Relaxed structures: Im-3m W(110) on Pm-3m ScPt3(110)

6 cells of W(110) on 2 of ScPt3(110), with [1-1-1] along [1-10]; the film is strained by +2.7% and +2.7% in the plane and −1.9% along its normal. The learned potential PET-MAD placed the film on the substrate, for up to three pairs of terminations. DFT then relaxed up to 6 Å on each side of the interface, with the rest of the substrate held and the rest of the film rigid, and the same atoms of each slab alone.

The interface (Pt30Sc10W36), relaxed in r2SCAN+rVV10:
76
Lattice="0 5.6193 0 -7.9469 0 0 0 0 38.4" pbc="T T F"
Sc -3.974 2.812 6.519
Sc -0.001 2.812 6.519
Pt -7.945 5.617 6.617
Pt -3.971 5.617 6.617
Pt -5.961 1.426 7.737
Pt -1.987 1.426 7.737
Pt -5.96 4.194 7.736
Pt -1.987 4.194 7.736
Pt -3.973 2.813 9.201
Pt 0.001 2.813 9.201
Sc -3.976 0.001 9.256
Sc -0.003 0.001 9.256
Pt -5.961 1.41 10.637
Pt -1.987 1.41 10.637
Pt -5.96 4.209 10.638
Pt -1.986 4.209 10.638
Pt -3.973 0 12.025
Pt 0 0 12.025
Sc -3.973 2.81 12.025
Sc 0 2.81 12.025
Pt -5.96 1.405 13.43
Pt -1.987 1.405 13.43
Pt -5.96 4.215 13.43
Pt -1.987 4.215 13.43
Sc -3.973 0 14.813
Sc 0 0 14.834
Pt -3.973 2.809 14.816
Pt 0 2.809 14.841
Pt -5.985 1.41 16.237
Pt -1.967 1.423 16.232
Pt -5.98 4.195 16.232
Pt -1.962 4.208 16.237
Pt -3.973 5.618 17.526
Sc -3.973 2.808 17.576
Pt 0 5.618 17.649
Sc 0 2.809 17.726
Pt -5.897 1.185 19
Pt -2.074 1.553 18.974
Pt -5.872 4.063 18.974
Pt -2.049 4.431 19
W -3.964 1.419 21.015
W -3.98 4.195 21.015
W -1.307 0.372 21.123
W -6.655 2.44 21.084
W -1.288 3.175 21.084
W -6.636 5.243 21.123
W -5.295 0.49 23.209
W -2.652 2.314 23.213
W -5.291 3.3 23.213
W -2.648 5.125 23.209
W 0 1.405 23.266
W -7.944 4.209 23.266
W -1.329 0.467 25.428
W -3.971 1.401 25.418
W -6.612 2.337 25.425
W -1.331 3.278 25.425
W -3.973 4.213 25.418
W -6.615 5.147 25.428
W -5.296 0.466 27.609
W -7.945 1.403 27.609
W -2.647 2.339 27.609
W -5.296 3.276 27.609
W -7.945 4.212 27.609
W -2.647 5.149 27.609
W -1.319 0.466 29.8
W -3.968 1.403 29.8
W -6.617 2.34 29.8
W -1.319 3.276 29.8
W -3.968 4.213 29.8
W -6.617 5.149 29.8
W -5.29 0.466 31.898
W -7.939 1.402 31.898
W -2.641 2.339 31.898
W -5.29 3.275 31.898
W -7.939 4.212 31.898
W -2.641 5.148 31.898

The strained slab of Im-3m W(110) alone (W36), relaxed in r2SCAN+rVV10:
36
Lattice="0 5.6193 0 -7.9469 0 0 0 0 24" pbc="T T F"
W -1.325 0.465 6.613
W -3.974 1.402 6.613
W -6.623 2.338 6.613
W -1.325 3.275 6.613
W -3.974 4.212 6.613
W -6.623 5.148 6.613
W -5.299 0.465 8.704
W -0.001 1.401 8.704
W -2.65 2.338 8.704
W -5.299 3.274 8.704
W -0.001 4.211 8.704
W -2.65 5.147 8.704
W -1.325 0.465 10.919
W -3.974 1.401 10.919
W -6.623 2.338 10.919
W -1.325 3.274 10.919
W -3.974 4.211 10.919
W -6.623 5.147 10.919
W -5.3 0.465 13.096
W -0.002 1.401 13.096
W -2.651 2.338 13.096
W -5.3 3.275 13.096
W -0.002 4.211 13.096
W -2.651 5.148 13.096
W -1.322 0.465 15.287
W -3.971 1.402 15.287
W -6.62 2.338 15.287
W -1.322 3.275 15.287
W -3.971 4.212 15.287
W -6.62 5.148 15.287
W -5.293 0.465 17.385
W -7.942 1.401 17.385
W -2.644 2.338 17.385
W -5.293 3.274 17.385
W -7.942 4.211 17.385
W -2.644 5.147 17.385
